Relaxed point defects in Lu2I2Cl (C2/m)

Each is one defect in a periodic cell, named by the atoms that it adds and removes. Nearby atoms may have rearranged, and its site needn't be the most stable one. Unless it was free, the lattice is the bulk crystal's, which may come from another functional.

One Lu vacancy (Cl10I20Lu19, charge -3), loosely relaxed in r2SCAN+rVV10:
49
Lattice="-6.9133 0 9.9017 -8.6617 9.6555 0.1987 -8.6617 -9.6555 0.1987" pbc="T T T"
I -2.61 -0.006 0.171
I -11.362 -5.759 0.353
I -11.353 5.721 0.36
I -11.325 -1.915 0.479
I -11.335 1.9 0.468
Lu -3.787 -1.879 2.385
Lu -3.791 1.877 2.393
Lu -12.571 -3.883 2.576
Lu -12.594 0.001 2.587
Lu -12.571 3.87 2.578
Cl -9.905 -7.581 2.998
Cl -9.903 7.583 3
Cl -9.977 -3.871 3.109
Cl -9.983 0.005 3.123
Cl -9.981 3.867 3.104
I -6.657 -1.901 3.628
I -6.656 1.874 3.635
I -15.355 -3.906 3.814
I -15.384 -0.015 3.846
I -15.353 3.887 3.813
Lu -10.588 -5.892 4.852
Lu -10.639 -1.94 4.884
Lu -10.649 1.948 4.882
Lu -10.587 5.898 4.851
Lu -4.587 -0.005 5.142
Lu -13.618 -5.86 5.414
Lu -13.617 5.855 5.417
Lu -13.697 -1.948 5.451
Lu -13.708 1.937 5.453
I -8.916 -3.836 6.465
I -8.936 0.017 6.47
I -8.914 3.861 6.454
I -17.563 -1.904 6.69
I -17.56 1.945 6.695
Cl -14.274 -7.776 7.191
Cl -14.305 -3.9 7.21
Cl -14.306 -0.003 7.237
Cl -14.305 3.902 7.205
Cl -14.263 7.786 7.184
Lu -11.713 -3.9 7.724
Lu -11.71 3.907 7.72
Lu -11.701 -0.004 7.753
Lu -20.309 -1.861 7.9
Lu -20.325 1.871 7.907
I -12.937 -5.82 9.879
I -12.9 -1.931 9.887
I -12.898 1.941 9.878
I -12.922 5.849 9.873
I -21.578 0.011 10.134

One Lu vacancy (Cl10I20Lu19, charge -1, atomic moments summing to 0.8 μB), loosely relaxed in r2SCAN+rVV10:
49
Lattice="-6.9133 0 9.9017 -8.6617 9.6555 0.1987 -8.6617 -9.6555 0.1987" pbc="T T T"
I -2.645 -0.011 0.231
I -11.335 -5.733 0.346
I -11.337 5.705 0.352
I -11.329 -1.901 0.489
I -11.334 1.881 0.48
Lu -3.817 -2.031 2.278
Lu -3.801 2.03 2.284
Lu -12.567 -3.843 2.566
Lu -12.602 -0.007 2.608
Lu -12.578 3.836 2.555
Cl -9.939 -7.6 3.017
Cl -9.953 7.605 3.02
Cl -9.973 -3.863 3.109
Cl -9.984 0.005 3.138
Cl -9.984 3.861 3.106
I -6.609 -1.868 3.595
I -6.591 1.856 3.592
I -15.352 -3.92 3.803
I -15.361 3.89 3.805
I -15.401 -0.015 3.85
Lu -10.538 -5.877 4.859
Lu -10.636 -1.935 4.892
Lu -10.648 1.947 4.888
Lu -10.56 5.887 4.854
Lu -4.525 0.002 5.183
Lu -13.634 -5.859 5.417
Lu -13.655 5.851 5.417
Lu -13.717 -1.945 5.458
Lu -13.725 1.935 5.455
I -8.891 -3.827 6.467
I -8.935 0.024 6.507
I -8.906 3.859 6.461
I -17.595 -1.915 6.708
I -17.573 1.934 6.71
Cl -14.244 -7.783 7.174
Cl -14.306 -3.915 7.206
Cl -14.322 -0.002 7.241
Cl -14.312 3.917 7.205
Cl -14.243 7.792 7.171
Lu -11.708 -3.904 7.719
Lu -11.721 -0.001 7.737
Lu -11.715 3.9 7.718
Lu -20.305 -1.838 7.986
Lu -20.302 1.858 7.974
I -12.936 -5.811 9.867
I -12.898 -1.959 9.858
I -12.897 1.965 9.856
I -12.93 5.828 9.866
I -21.607 0.017 10.144

One Lu vacancy (Cl10I20Lu19, charge -2, atomic moments summing to 0.4 μB), loosely relaxed in r2SCAN+rVV10:
49
Lattice="-6.9133 0 9.9017 -8.6617 9.6555 0.1987 -8.6617 -9.6555 0.1987" pbc="T T T"
I -11.344 -5.724 0.342
I -2.659 -0.008 0.251
I -11.348 5.707 0.354
I -11.333 -1.913 0.481
I -11.335 1.899 0.468
Lu -3.798 -2.037 2.345
Lu -3.788 2.038 2.339
Lu -12.57 -3.858 2.576
Lu -12.596 -0.004 2.59
Lu -12.57 3.848 2.574
Cl -9.91 -7.564 2.99
Cl -9.92 7.581 3.007
Cl -9.975 -3.856 3.108
Cl -9.985 0.004 3.133
Cl -9.979 3.857 3.108
I -6.617 -1.871 3.614
I -6.604 1.847 3.615
I -15.359 -3.914 3.813
I -15.39 -0.014 3.826
I -15.354 3.894 3.81
Lu -10.561 -5.88 4.857
Lu -10.652 -1.938 4.89
Lu -10.659 1.945 4.889
Lu -10.569 5.889 4.859
Lu -4.535 -0.005 5.171
Lu -13.611 -5.852 5.404
Lu -13.618 5.847 5.413
Lu -13.717 -1.941 5.453
Lu -13.722 1.934 5.452
I -8.911 -3.833 6.466
I -8.941 0.019 6.495
I -8.909 3.853 6.453
I -17.573 -1.919 6.704
I -17.572 1.936 6.701
Cl -14.25 -7.775 7.17
Cl -14.31 -3.909 7.203
Cl -14.319 0 7.244
Cl -14.312 3.904 7.206
Cl -14.251 7.785 7.172
Lu -11.719 -3.894 7.719
Lu -11.717 3.893 7.709
Lu -11.716 -0.003 7.75
Lu -20.313 -1.882 7.936
Lu -20.315 1.889 7.935
I -12.94 -5.826 9.871
I -12.908 -1.941 9.885
I -12.899 1.954 9.878
I -12.931 5.841 9.866
I -21.59 0.015 10.123

One I vacancy (Cl10I19Lu20, charge +1), loosely relaxed in r2SCAN+rVV10:
49
Lattice="-6.9133 0 9.9017 -8.6617 9.6555 0.1987 -8.6617 -9.6555 0.1987" pbc="T T T"
I -2.671 -0.016 0.229
I -11.343 -5.769 0.42
I -11.519 -1.879 0.431
I -11.555 1.846 0.438
I -11.34 5.733 0.42
Lu -3.879 -1.94 2.344
Lu -3.876 1.932 2.344
Lu -12.546 -3.865 2.564
Lu -12.552 3.862 2.57
Lu -12.384 -0.012 2.722
Cl -9.933 -7.72 3.077
Cl -9.938 -3.828 3.068
Cl -9.835 -0.002 3.117
Cl -9.941 3.826 3.064
Cl -9.935 7.717 3.078
I -15.232 -0.006 3.481
I -6.663 -1.944 3.623
I -6.663 1.921 3.624
I -15.346 -3.886 3.788
I -15.348 3.854 3.796
Lu -10.564 -5.771 4.839
Lu -10.572 5.776 4.84
Lu -10.542 -1.943 4.905
Lu -10.537 1.949 4.906
Lu -19.23 0.007 5.049
Lu -4.973 0 5.242
Lu -13.635 -5.79 5.424
Lu -13.63 -1.943 5.402
Lu -13.624 1.933 5.404
Lu -13.643 5.789 5.431
I -8.872 -3.865 6.523
I -8.878 0.011 6.546
I -8.875 3.897 6.516
I -17.523 -1.912 6.686
I -17.526 1.945 6.694
Cl -14.309 -0.001 7.136
Cl -14.286 -3.864 7.192
Cl -14.288 3.862 7.193
Cl -14.268 -7.768 7.252
Cl -14.265 7.782 7.252
Lu -11.699 -3.866 7.755
Lu -20.337 -1.999 7.844
Lu -11.704 0.003 7.751
Lu -20.346 2.011 7.844
Lu -11.702 3.869 7.753
I -12.974 -5.898 9.87
I -12.94 -1.938 9.871
I -12.941 1.958 9.872
I -12.965 5.925 9.865

One I vacancy (Cl10I19Lu20, charge -1), loosely relaxed in r2SCAN+rVV10:
49
Lattice="-6.9133 0 9.9017 -8.6617 9.6555 0.1987 -8.6617 -9.6555 0.1987" pbc="T T T"
I -2.642 -0.013 0.223
I -11.327 -5.819 0.416
I -11.358 -1.929 0.43
I -14.778 0.01 0.35
I -11.36 1.909 0.43
I -11.317 5.787 0.421
Lu -3.882 -1.941 2.353
Lu -3.886 1.932 2.356
Lu -12.512 -3.847 2.568
Lu -12.512 3.842 2.567
Lu -12.573 -0.002 2.66
Cl -9.953 -7.75 3.107
Cl -9.906 -3.912 3.082
Cl -9.909 -0.005 3.075
Cl -9.903 3.914 3.083
Cl -9.949 7.746 3.11
I -6.7 -1.99 3.588
I -6.701 1.962 3.59
I -15.322 -3.717 3.775
I -15.325 3.696 3.776
Lu -10.617 -5.805 4.883
Lu -10.506 -1.93 4.859
Lu -10.513 1.933 4.852
Lu -10.614 5.805 4.884
Lu -19.29 0.002 5.092
Lu -5.033 -0.008 5.241
Lu -13.566 -1.78 5.334
Lu -13.57 1.773 5.339
Lu -13.681 -5.747 5.428
Lu -13.677 5.745 5.428
I -8.875 -3.895 6.505
I -8.81 0.012 6.504
I -8.867 3.912 6.498
I -17.576 -1.901 6.691
I -17.574 1.92 6.688
Cl -14.323 -7.706 7.205
Cl -14.297 -3.781 7.155
Cl -14.288 0.003 7.168
Cl -14.313 3.798 7.154
Cl -14.324 7.705 7.209
Lu -11.712 -3.822 7.71
Lu -11.641 0.002 7.725
Lu -11.726 3.829 7.698
Lu -20.398 -1.914 7.987
Lu -20.399 1.911 7.988
I -12.926 -5.736 9.853
I -12.92 -1.902 9.869
I -12.922 1.919 9.869
I -12.922 5.763 9.851

One Cl vacancy (Cl9I20Lu20, charge +1), relaxed in r2SCAN+rVV10:
49
Lattice="-6.9133 0 9.9017 -8.6617 9.6555 0.1987 -8.6617 -9.6555 0.1987" pbc="T T T"
I -2.624 -0.012 0.223
I -11.355 -5.822 0.43
I -11.334 -1.944 0.441
I -11.339 1.915 0.449
I -11.342 5.797 0.422
Lu -3.869 -1.923 2.343
Lu -3.872 1.913 2.354
Lu -12.545 -3.877 2.557
Lu -12.58 -0.01 2.552
Lu -12.546 3.871 2.556
Cl -9.932 -7.744 3.098
Cl -9.941 -3.886 3.095
Cl -9.993 -0.002 3.133
Cl -9.94 3.885 3.096
Cl -9.931 7.744 3.094
I -6.688 -1.938 3.533
I -6.681 1.922 3.523
I -15.352 -3.867 3.797
I -15.349 3.84 3.794
I -15.314 -0.009 4.016
Lu -10.572 -5.816 4.871
Lu -10.559 -1.971 4.873
Lu -10.558 1.977 4.873
Lu -10.565 5.826 4.871
Lu -19.244 0.004 5.085
Lu -4.994 -0.005 5.213
Lu -13.648 -5.831 5.4
Lu -13.646 5.828 5.395
Lu -13.596 -2.014 5.467
Lu -13.598 2.007 5.472
I -8.881 -3.87 6.503
I -8.855 0.013 6.465
I -8.881 3.897 6.509
I -17.534 -1.901 6.739
I -17.541 1.934 6.741
Cl -14.306 -7.738 7.192
Cl -14.289 -3.937 7.186
Cl -14.294 3.946 7.182
Cl -14.303 7.737 7.193
Lu -11.683 3.902 7.749
Lu -11.679 -3.902 7.753
Lu -11.561 0.007 7.778
Lu -20.37 -1.911 7.965
Lu -20.375 1.916 7.969
I -13.018 -1.856 9.689
I -13.026 1.872 9.682
I -12.933 -5.775 9.881
I -12.931 5.79 9.883
I -21.65 0.013 10.154

One Cl vacancy (Cl9I20Lu20, charge -1), loosely relaxed in r2SCAN+rVV10:
49
Lattice="-6.9133 0 9.9017 -8.6617 9.6555 0.1987 -8.6617 -9.6555 0.1987" pbc="T T T"
I -2.705 -0.015 0.25
I -11.332 -5.812 0.416
I -11.317 -1.948 0.415
I -11.317 1.926 0.419
I -11.345 5.787 0.423
Lu -3.889 -1.929 2.342
Lu -3.892 1.923 2.337
Lu -12.544 -3.853 2.575
Lu -12.495 -0.005 2.579
Lu -12.554 3.849 2.584
Cl -9.945 -7.725 3.095
Cl -9.939 -3.881 3.085
Cl -9.886 -0.013 3.069
Cl -9.933 3.888 3.078
Cl -9.945 7.719 3.096
I -6.685 -1.955 3.579
I -6.686 1.916 3.592
I -15.331 -3.829 3.811
I -15.331 -0.008 3.839
I -15.356 3.828 3.82
Lu -10.571 -5.797 4.879
Lu -10.557 -1.934 4.861
Lu -10.559 1.944 4.851
Lu -10.588 5.798 4.873
Lu -19.255 0.002 5.069
Lu -4.994 -0.009 5.228
Lu -13.634 -5.788 5.413
Lu -13.648 5.777 5.423
Lu -13.609 -1.827 5.52
Lu -13.613 1.826 5.497
I -8.857 -3.861 6.507
I -8.904 0.019 6.516
I -8.857 3.899 6.5
I -17.539 -1.899 6.702
I -17.536 1.918 6.717
Cl -14.293 -7.722 7.198
Cl -14.281 -3.873 7.188
Cl -14.285 3.868 7.192
Cl -14.294 7.722 7.204
Lu -11.819 0.004 7.639
Lu -11.688 -3.839 7.727
Lu -11.691 3.853 7.721
Lu -20.356 -1.931 7.944
Lu -20.359 1.933 7.952
I -12.995 -1.905 9.813
I -12.978 1.928 9.823
I -12.929 -5.78 9.886
I -12.919 5.809 9.883
I -21.581 0.001 10.102

One Cl vacancy (Cl9I20Lu20, charge +2, atomic moments summing to 0.4 μB), relaxed in r2SCAN+rVV10:
49
Lattice="-6.9133 0 9.9017 -8.6617 9.6555 0.1987 -8.6617 -9.6555 0.1987" pbc="T T T"
I -2.616 -0.012 0.22
I -11.349 -5.831 0.436
I -11.337 5.803 0.426
I -11.342 -1.955 0.457
I -11.346 1.926 0.456
Lu -3.858 -1.911 2.351
Lu -3.859 1.899 2.367
Lu -12.56 -3.917 2.535
Lu -12.597 -0.004 2.472
Lu -12.558 3.91 2.527
Cl -9.919 -7.751 3.103
Cl -9.948 -3.907 3.093
Cl -10.011 -0.001 3.135
Cl -9.943 3.906 3.088
Cl -9.918 7.749 3.095
I -6.688 -1.936 3.515
I -6.68 1.926 3.494
I -15.339 -3.854 3.808
I -15.334 3.829 3.804
I -15.297 -0.009 3.999
Lu -10.534 -1.995 4.849
Lu -10.524 2.004 4.848
Lu -10.564 -5.838 4.877
Lu -10.56 5.846 4.872
Lu -19.235 -0.001 5.095
Lu -5.001 -0.004 5.205
Lu -13.652 -5.851 5.403
Lu -13.65 5.852 5.399
Lu -13.622 -1.996 5.511
Lu -13.621 1.987 5.514
I -8.881 -3.871 6.508
I -8.871 0.015 6.458
I -8.886 3.896 6.521
I -17.532 -1.913 6.757
I -17.531 1.931 6.751
Cl -14.313 -7.746 7.19
Cl -14.284 -3.948 7.188
Cl -14.288 3.959 7.176
Cl -14.311 7.745 7.191
Lu -11.673 -3.935 7.778
Lu -11.572 0 7.815
Lu -11.678 3.948 7.783
Lu -20.377 -1.896 7.962
Lu -20.379 1.904 7.964
I -13.03 1.875 9.646
I -13.005 -1.866 9.676
I -12.936 -5.78 9.879
I -12.947 5.8 9.887
I -21.663 0.014 10.154

One interstitial Lu atom (Cl10I20Lu21, charge +3), relaxed in r2SCAN+rVV10:
51
Lattice="-6.9133 0 9.9017 -8.6617 9.6555 0.1987 -8.6617 -9.6555 0.1987" pbc="T T T"
I -2.749 0.048 0.279
I -11.484 -5.804 0.462
I -11.425 -2.006 0.486
I -11.269 1.901 0.461
I -11.263 5.792 0.463
Lu -7.326 3.868 1.831
Lu -3.88 -1.935 2.381
Lu -3.947 1.943 2.406
Lu -12.609 -3.88 2.613
Lu -12.542 0 2.586
Lu -12.533 3.857 2.555
Cl -9.991 -7.665 3.109
Cl -9.989 -3.922 3.107
Cl -9.937 -0.029 3.114
Cl -9.782 3.856 3.05
Cl -9.938 7.759 3.117
I -6.668 -1.958 3.618
I -15.33 0.01 3.83
I -6.844 1.806 3.825
I -15.322 3.853 3.821
I -15.523 -3.745 4.049
Lu -10.509 -5.788 4.938
Lu -10.549 -1.94 4.873
Lu -10.563 1.895 4.93
Lu -10.556 5.836 4.922
Lu -19.223 0.02 5.07
Lu -4.969 -0.057 5.314
Lu -13.654 -5.792 5.464
Lu -13.614 -1.877 5.513
Lu -13.643 1.939 5.457
Lu -13.637 5.786 5.454
I -8.87 -3.849 6.541
I -8.887 -0.034 6.581
I -8.9 3.875 6.566
I -17.535 1.946 6.738
I -17.556 -1.866 6.779
Cl -14.261 -7.716 7.239
Cl -14.253 -3.86 7.24
Cl -14.283 0.038 7.259
Cl -14.283 3.873 7.258
Cl -14.279 7.684 7.263
Lu -11.701 3.862 7.742
Lu -11.66 -3.876 7.831
Lu -11.677 -0.049 7.751
Lu -20.337 -1.874 7.951
Lu -20.33 1.952 8.032
I -12.892 -5.776 9.922
I -12.915 -1.944 9.896
I -13.126 1.868 9.99
I -13.135 5.886 10.009
I -21.578 0.034 10.091

One interstitial Lu atom (Cl10I20Lu21, charge +1), loosely relaxed in r2SCAN+rVV10:
51
Lattice="-6.9133 0 9.9017 -8.6617 9.6555 0.1987 -8.6617 -9.6555 0.1987" pbc="T T T"
I -2.765 0.067 0.288
I -11.446 -5.816 0.447
I -11.443 -2.02 0.492
I -11.297 1.885 0.464
I -11.286 5.808 0.468
Lu -7.156 3.865 1.834
Lu -3.891 -1.883 2.385
Lu -3.934 2.084 2.504
Lu -12.557 -0.048 2.587
Lu -12.525 3.857 2.553
Lu -12.591 -4.014 2.703
Cl -9.947 -7.69 3.132
Cl -9.943 -3.898 3.13
Cl -9.949 -0.051 3.11
Cl -9.805 3.852 3.07
Cl -9.948 7.783 3.118
I -6.673 -1.967 3.655
I -15.334 0.017 3.847
I -6.906 1.757 3.828
I -15.306 3.85 3.836
I -15.582 -3.699 4.045
Lu -10.564 -5.79 4.928
Lu -10.562 -1.962 4.884
Lu -10.55 1.884 4.921
Lu -10.532 5.848 4.918
Lu -19.229 0.047 5.093
Lu -4.942 -0.011 5.29
Lu -13.658 -5.791 5.4
Lu -13.605 5.793 5.448
Lu -13.599 -1.917 5.491
Lu -13.618 1.93 5.454
I -8.879 -3.854 6.554
I -8.894 -0.045 6.583
I -8.909 3.872 6.563
I -17.569 -1.85 6.799
I -17.535 1.953 6.754
Cl -14.293 -7.706 7.237
Cl -14.286 -3.872 7.237
Cl -14.283 0.022 7.241
Cl -14.273 3.87 7.245
Cl -14.281 7.701 7.239
Lu -11.679 -0.072 7.737
Lu -11.694 -3.877 7.772
Lu -11.694 3.867 7.756
Lu -20.349 -1.854 7.945
Lu -20.363 1.955 7.97
I -12.896 -5.777 9.907
I -12.927 -1.926 9.898
I -13.076 1.836 9.954
I -13.102 5.912 9.971
I -21.598 0.025 10.099

One interstitial Lu atom (Cl10I20Lu21, charge +2, atomic moments summing to 0.5 μB), loosely relaxed in r2SCAN+rVV10:
51
Lattice="-6.9133 0 9.9017 -8.6617 9.6555 0.1987 -8.6617 -9.6555 0.1987" pbc="T T T"
I -2.76 0.059 0.286
I -11.476 -5.811 0.456
I -11.433 -2.014 0.483
I -11.271 1.892 0.453
I -11.264 5.801 0.46
Lu -7.242 3.866 1.834
Lu -3.887 -1.911 2.373
Lu -3.949 2.011 2.461
Lu -12.524 3.854 2.541
Lu -12.549 -0.023 2.574
Lu -12.607 -3.943 2.657
Cl -9.763 3.853 3.047
Cl -9.976 -7.673 3.118
Cl -9.973 -3.911 3.116
Cl -9.945 -0.047 3.111
Cl -9.947 7.776 3.113
I -6.667 -1.959 3.637
I -15.328 0.007 3.838
I -6.883 1.784 3.838
I -15.31 3.85 3.827
I -15.559 -3.723 4.055
Lu -10.565 -5.788 4.931
Lu -10.552 -1.956 4.882
Lu -10.538 1.886 4.927
Lu -10.529 5.844 4.921
Lu -19.219 0.037 5.08
Lu -4.958 -0.026 5.304
Lu -13.626 1.936 5.449
Lu -13.619 5.788 5.448
Lu -13.682 -5.789 5.462
Lu -13.611 -1.904 5.508
I -8.877 -3.864 6.542
I -8.884 -0.046 6.589
I -8.897 3.873 6.569
I -17.537 1.962 6.738
I -17.557 -1.854 6.796
Cl -14.277 0.034 7.248
Cl -14.278 7.692 7.247
Cl -14.284 -7.717 7.254
Cl -14.279 -3.859 7.257
Cl -14.273 3.871 7.251
Lu -11.673 -0.069 7.745
Lu -11.679 -3.868 7.797
Lu -11.695 3.865 7.753
Lu -20.341 -1.857 7.943
Lu -20.347 1.948 7.995
I -12.883 -5.775 9.908
I -12.922 -1.928 9.897
I -13.112 1.835 9.975
I -13.128 5.913 9.992
I -21.585 0.023 10.094

One interstitial I atom (Cl10I21Lu20, charge +1), relaxed in r2SCAN+rVV10:
51
Lattice="-6.9133 0 9.9017 -8.6617 9.6555 0.1987 -8.6617 -9.6555 0.1987" pbc="T T T"
I -6.333 -2.192 0.197
I -2.806 -0.069 0.226
I -6.311 5.968 0.175
I -11.419 -5.827 0.424
I -11.438 -2.052 0.358
I -11.321 1.881 0.393
I -11.431 5.812 0.356
Lu -4.063 1.899 2.346
Lu -3.984 -1.972 2.388
Lu -12.505 -0.08 2.507
Lu -12.499 3.861 2.512
Lu -12.651 -3.905 2.575
Cl -9.872 -0.244 2.921
Cl -9.862 4.031 2.914
Cl -10.101 -7.763 3.051
Cl -10.031 -3.943 3.076
Cl -10.028 7.75 3.064
I -6.748 -2.041 3.668
I -6.871 1.897 3.657
I -15.31 -0.002 3.798
I -15.303 3.78 3.791
I -15.416 -3.828 3.85
Lu -10.112 1.899 4.437
Lu -10.749 -5.847 4.843
Lu -10.594 -2.013 4.863
Lu -10.571 5.819 4.859
Lu -19.426 0.003 5.045
Lu -5.186 -0.03 5.284
Lu -13.509 1.893 5.277
Lu -13.673 -1.981 5.415
Lu -13.653 5.761 5.408
Lu -13.833 -5.827 5.477
I -8.646 -0.217 6.324
I -8.679 4.031 6.354
I -8.968 -4 6.474
I -17.672 1.912 6.642
I -17.631 -1.826 6.667
I -11.218 1.884 7.089
Cl -14.339 -3.845 7.238
Cl -14.291 -0.026 7.188
Cl -14.25 3.818 7.181
Cl -14.334 7.632 7.233
Cl -14.394 -7.749 7.265
Lu -11.766 -4.049 7.723
Lu -20.43 -1.805 7.916
Lu -20.447 1.899 7.926
Lu -11.91 -0.63 8.123
Lu -11.837 4.428 8.105
I -12.952 -5.875 9.885
I -13.134 1.915 10.039
I -21.614 0.018 10.089

One interstitial I atom (Cl10I21Lu20, charge +3), loosely relaxed in r2SCAN+rVV10:
51
Lattice="-6.9133 0 9.9017 -8.6617 9.6555 0.1987 -8.6617 -9.6555 0.1987" pbc="T T T"
I -11.244 -1.879 0.279
I -11.364 1.918 0.41
I -11.378 5.65 0.367
Lu -3.458 1.38 1.523
Lu -3.859 -2.082 2.306
Lu -12.632 -3.381 2.355
Lu -12.573 0.117 2.549
Lu -12.542 3.858 2.545
Cl -9.997 -0.078 2.989
Cl -9.933 3.948 2.997
Cl -9.937 7.695 3.033
Cl -9.927 -7.744 3.128
Cl -10.093 -3.854 3.082
I -12.978 -6.061 3.313
I -6.697 -2.012 3.51
I -15.36 0.135 3.815
I -7.151 1.841 3.759
I -15.331 3.872 3.783
I -15.495 -3.67 3.875
Lu -10.421 1.963 4.722
Lu -10.644 -1.872 4.84
Lu -10.541 5.795 4.829
Lu -10.6 -5.703 4.973
Lu -19.228 -0.073 4.996
Lu -5.143 -0.057 5.128
Lu -13.534 1.99 5.407
Lu -13.629 5.778 5.402
Lu -13.728 -1.804 5.453
Lu -14.267 -5.687 5.877
I -8.886 -0.018 6.36
I -8.787 3.932 6.422
I -8.947 -3.816 6.495
I -17.578 -1.847 6.671
I -17.68 1.974 6.709
Cl -14.26 0.124 7.206
Cl -14.224 3.87 7.202
Cl -14.307 7.711 7.164
Cl -14.404 -7.917 7.273
Cl -14.438 -3.569 7.371
Lu -11.618 0.049 7.645
Lu -11.598 3.872 7.714
Lu -11.774 -3.736 7.795
Lu -20.367 -1.986 7.907
Lu -20.443 1.882 8.112
I -13.045 -5.762 9.794
I -9.093 -0.442 9.766
I -12.81 1.912 9.849
I -12.82 -1.805 9.877
I -12.911 5.763 9.854
I -17.994 -5.89 10.127
I -21.612 -0.071 10.092

One interstitial I atom (Cl10I21Lu20, charge -1), relaxed in r2SCAN+rVV10:
51
Lattice="-6.9133 0 9.9017 -8.6617 9.6555 0.1987 -8.6617 -9.6555 0.1987" pbc="T T T"
I -2.559 0.054 0.233
I -11.2 1.84 0.432
I -11.131 5.788 0.427
I -11.607 -5.828 0.517
I -11.581 -1.928 0.51
Lu -3.801 -1.947 2.319
Lu -3.924 1.885 2.375
Lu -12.451 3.858 2.52
Lu -12.63 -3.865 2.604
Lu -12.568 0.02 2.567
Cl -9.968 -7.732 3.102
Cl -9.954 -0.005 3.109
Cl -9.884 3.86 3.147
Cl -9.892 7.711 3.145
Cl -10.066 -3.862 3.164
I -6.648 -1.953 3.483
I -6.718 1.913 3.614
I -15.304 3.852 3.667
I -15.402 -3.88 3.84
I -15.373 -0.023 3.803
Lu -10.599 -5.805 4.863
Lu -10.592 -1.919 4.868
Lu -10.583 1.949 4.898
Lu -10.582 5.79 4.932
Lu -19.244 -0.022 5.09
Lu -4.991 -0.029 5.202
Lu -13.639 -5.813 5.426
Lu -13.632 -1.929 5.422
Lu -13.656 1.937 5.392
Lu -13.657 5.784 5.364
I -8.833 -3.859 6.45
I -8.859 0.009 6.491
I -8.936 3.875 6.625
I -17.519 1.939 6.676
I -17.592 -1.933 6.817
Cl -14.167 -3.867 7.125
Cl -14.353 3.86 7.142
Cl -14.273 -7.729 7.189
Cl -14.276 -0.008 7.181
Cl -14.35 7.718 7.152
Lu -11.604 -3.862 7.688
Lu -11.661 0.026 7.726
Lu -11.787 3.861 7.774
Lu -20.315 1.898 7.914
Lu -20.441 -1.941 7.972
I -12.628 -5.812 9.773
I -12.667 -1.919 9.783
I -13.047 1.857 9.86
I -13.106 5.797 9.863
I -15.581 -3.923 10.091
I -21.672 0.078 10.057

One interstitial I atom (Cl10I21Lu20, charge +2, atomic moments summing to 0.4 μB), relaxed in r2SCAN+rVV10:
51
Lattice="-6.9133 0 9.9017 -8.6617 9.6555 0.1987 -8.6617 -9.6555 0.1987" pbc="T T T"
I -11.22 -1.858 0.263
I -11.373 1.928 0.402
I -11.372 5.662 0.375
Lu -3.46 1.368 1.577
Lu -12.617 -3.337 2.337
Lu -3.858 -2.068 2.324
Lu -12.543 3.859 2.544
Lu -12.572 0.129 2.552
Cl -9.996 -0.082 2.994
Cl -9.934 3.937 3
Cl -9.926 -7.726 3.123
Cl -10.115 -3.886 3.083
Cl -9.947 7.734 3.054
I -13.031 -6.01 3.228
I -6.689 -2.007 3.537
I -15.349 0.134 3.822
I -7.146 1.827 3.763
I -15.319 3.868 3.814
I -15.51 -3.654 3.871
Lu -10.42 1.954 4.733
Lu -10.647 -1.9 4.837
Lu -10.538 5.807 4.824
Lu -10.718 -5.758 5.003
Lu -19.266 -0.021 5.045
Lu -5.11 -0.02 5.144
Lu -13.52 1.983 5.41
Lu -13.62 5.788 5.415
Lu -13.72 -1.828 5.453
Lu -14.237 -5.717 5.838
I -8.888 -0.037 6.359
I -8.786 3.936 6.405
I -8.971 -3.847 6.473
I -17.563 -1.849 6.648
I -17.665 1.984 6.716
Cl -14.252 0.108 7.208
Cl -14.21 3.864 7.21
Cl -14.303 7.726 7.17
Cl -14.429 -7.9 7.305
Cl -14.434 -3.612 7.366
Lu -11.615 0.024 7.644
Lu -11.584 3.866 7.702
Lu -11.778 -3.786 7.776
Lu -20.359 -1.938 7.899
Lu -20.458 1.899 8.03
I -13.026 -5.767 9.847
I -9.107 -0.433 9.769
I -12.797 1.895 9.842
I -12.882 5.767 9.834
I -12.815 -1.821 9.878
I -17.987 -5.913 10.099
I -21.601 -0.061 10.108

One interstitial Cl atom (Cl11I20Lu20, charge +1), loosely relaxed in r2SCAN+rVV10:
51
Lattice="-6.9133 0 9.9017 -8.6617 9.6555 0.1987 -8.6617 -9.6555 0.1987" pbc="T T T"
I -2.547 -0.122 0.087
I -11.284 -5.804 0.284
I -11.221 -1.829 0.284
I -11.345 1.962 0.381
I -11.338 5.754 0.374
Lu -3.911 1.52 2.083
Lu -12.571 -3.458 2.297
Lu -3.89 -2.046 2.324
Lu -12.552 0.102 2.524
Lu -12.544 3.864 2.522
Cl -9.956 -0.014 3.034
Cl -9.931 3.861 3.014
Cl -9.96 7.73 3.036
Cl -10.052 -7.711 3.072
Cl -10.05 -3.878 3.061
Cl -12.743 -5.8 3.35
I -6.702 -2.013 3.572
I -6.741 1.842 3.577
I -15.396 -3.787 3.784
I -15.357 0.055 3.78
I -15.342 3.846 3.784
Lu -10.613 -1.917 4.83
Lu -10.541 1.941 4.801
Lu -10.548 5.783 4.801
Lu -10.668 -5.789 4.972
Lu -19.288 -0.014 5.03
Lu -5.04 -0.049 5.2
Lu -13.687 -1.887 5.409
Lu -13.608 1.95 5.398
Lu -13.617 5.771 5.398
Lu -13.957 -5.795 5.674
I -8.883 -0.021 6.419
I -8.794 3.874 6.384
I -8.937 -3.857 6.461
I -17.556 -1.903 6.613
I -17.608 1.942 6.665
Cl -14.29 0.044 7.182
Cl -14.25 3.865 7.186
Cl -14.303 7.687 7.183
Cl -14.389 -7.841 7.276
Cl -14.381 -3.741 7.276
Lu -11.752 -3.819 7.744
Lu -11.676 0.015 7.693
Lu -11.628 3.86 7.696
Lu -20.355 -1.933 7.886
Lu -20.422 1.899 7.94
I -12.97 -5.778 9.845
I -12.922 1.948 9.833
I -12.907 5.801 9.827
I -12.903 -1.872 9.87
I -21.581 -0.029 10.076
